Relaxed structures from a DFT study of H2S adsorbed on bare In0.5Ga0.5As(110)

They can include metastable forms and reference structures, such as a clean host or a free molecule. Learned potentials proposed many of the starting structures, and made any amorphous part.

A slab (As30Ga15H2In15S), relaxed in r2SCAN+rVV10 with the first 24 atoms held:
63
Lattice="10.1604 0 0 -0.0606 14.3474 0 0 0 26" pbc="T T F"
As 9.29 2.441 5
As 2.495 7.223 5.001
As 5.863 12.005 5.002
As 2.868 0.101 5.187
As 6.235 4.884 5.186
As 9.6 9.665 5.185
In 0.324 0.246 5.726
In 3.692 5.027 5.726
In 7.057 9.808 5.729
Ga 7.025 2.679 5.833
Ga 0.23 7.46 5.834
Ga 3.598 12.243 5.835
As 5.894 1.146 7.337
In 0.028 3.471 7.277
As 9.26 5.927 7.338
In 3.393 8.253 7.279
As 2.467 10.711 7.339
In 6.761 13.036 7.279
Ga 3.418 1.101 7.382
Ga 6.785 5.884 7.382
Ga -0.008 10.668 7.379
As 2.648 3.445 7.492
As 6.013 8.226 7.495
As 9.381 13.01 7.493
As 5.922 4.763 9.43
As 9.29 9.555 9.436
As 2.502 14.331 9.439
In 6.854 2.31 9.48
As 9.478 2.27 9.532
Ga 3.438 4.693 9.486
In 0.061 7.104 9.475
As 2.682 7.058 9.54
Ga 6.805 9.469 9.491
As 6.041 11.835 9.535
In 3.414 11.867 9.493
Ga 0.016 14.253 9.485
As 2.547 3.531 11.492
As 5.894 8.303 11.485
As 9.271 13.081 11.472
As 6.073 1.018 11.625
Ga 0.072 3.475 11.575
As 9.455 5.814 11.598
Ga 3.424 8.228 11.614
As 2.633 10.576 11.64
Ga 6.807 13.02 11.586
In 3.447 1.071 11.691
In 6.836 5.854 11.659
In 0.004 10.615 11.705
Ga 7.147 2.587 13.122
Ga 3.7 12.163 13.133
In 0.316 0.246 13.231
In 7.035 9.822 13.25
In 3.669 5.065 13.262
Ga 0.248 7.244 13.344
As 9.483 2.593 13.769
As 2.667 7.388 13.805
As 6.042 12.17 13.779
As 6.157 4.643 13.935
As 9.498 9.439 13.968
As 2.72 14.22 13.967
H 8.371 5.603 14.981
S 9.635 5.898 15.41
H 9.225 7.006 16.06

A slab (As30Ga15H2In15S), relaxed in r2SCAN+rVV10 with the first 24 atoms held:
63
Lattice="10.1604 0 0 -0.0606 14.3474 0 0 0 26" pbc="T T F"
As 9.29 2.441 5
As 2.495 7.223 5.001
As 5.863 12.005 5.002
As 2.868 0.101 5.187
As 6.235 4.884 5.186
As 9.6 9.665 5.185
In 0.324 0.246 5.726
In 3.692 5.027 5.726
In 7.057 9.808 5.729
Ga 7.025 2.679 5.833
Ga 0.23 7.46 5.834
Ga 3.598 12.243 5.835
As 5.894 1.146 7.337
In 0.028 3.471 7.277
As 9.26 5.927 7.338
In 3.393 8.253 7.279
As 2.467 10.711 7.339
In 6.761 13.036 7.279
Ga 3.418 1.101 7.382
Ga 6.785 5.884 7.382
Ga -0.008 10.668 7.379
As 2.648 3.445 7.492
As 6.013 8.226 7.495
As 9.381 13.01 7.493
As 5.926 4.762 9.435
As 9.294 9.546 9.432
As 2.501 14.337 9.44
In 6.847 2.304 9.489
As 9.473 2.277 9.536
Ga 3.44 4.685 9.49
In 0.053 7.088 9.486
As 2.678 7.054 9.537
Ga 6.81 9.475 9.481
As 6.041 11.836 9.531
In 3.416 11.879 9.486
Ga 0.018 14.261 9.486
As 2.532 3.517 11.482
As 5.9 8.296 11.466
As 9.286 13.106 11.474
As 6.065 1.019 11.637
Ga 0.068 3.446 11.604
As 9.443 5.802 11.636
Ga 3.435 8.243 11.592
As 2.644 10.589 11.637
Ga 6.827 13.033 11.564
In 3.432 1.056 11.708
In 6.816 5.842 11.687
In 0.015 10.646 11.675
Ga 7.134 2.604 13.135
Ga 0.34 7.388 13.137
In 3.668 5.042 13.239
In 7.045 9.798 13.226
Ga 3.661 12.188 13.155
In 0.213 0.159 13.41
As 6.03 12.138 13.737
As 9.471 2.594 13.784
As 2.681 7.391 13.788
As 6.138 4.656 13.963
As 9.512 9.45 13.962
As 2.703 14.234 13.98
H 7.947 12.904 14.969
S 9.164 13.165 15.565
H 8.704 14.304 16.117
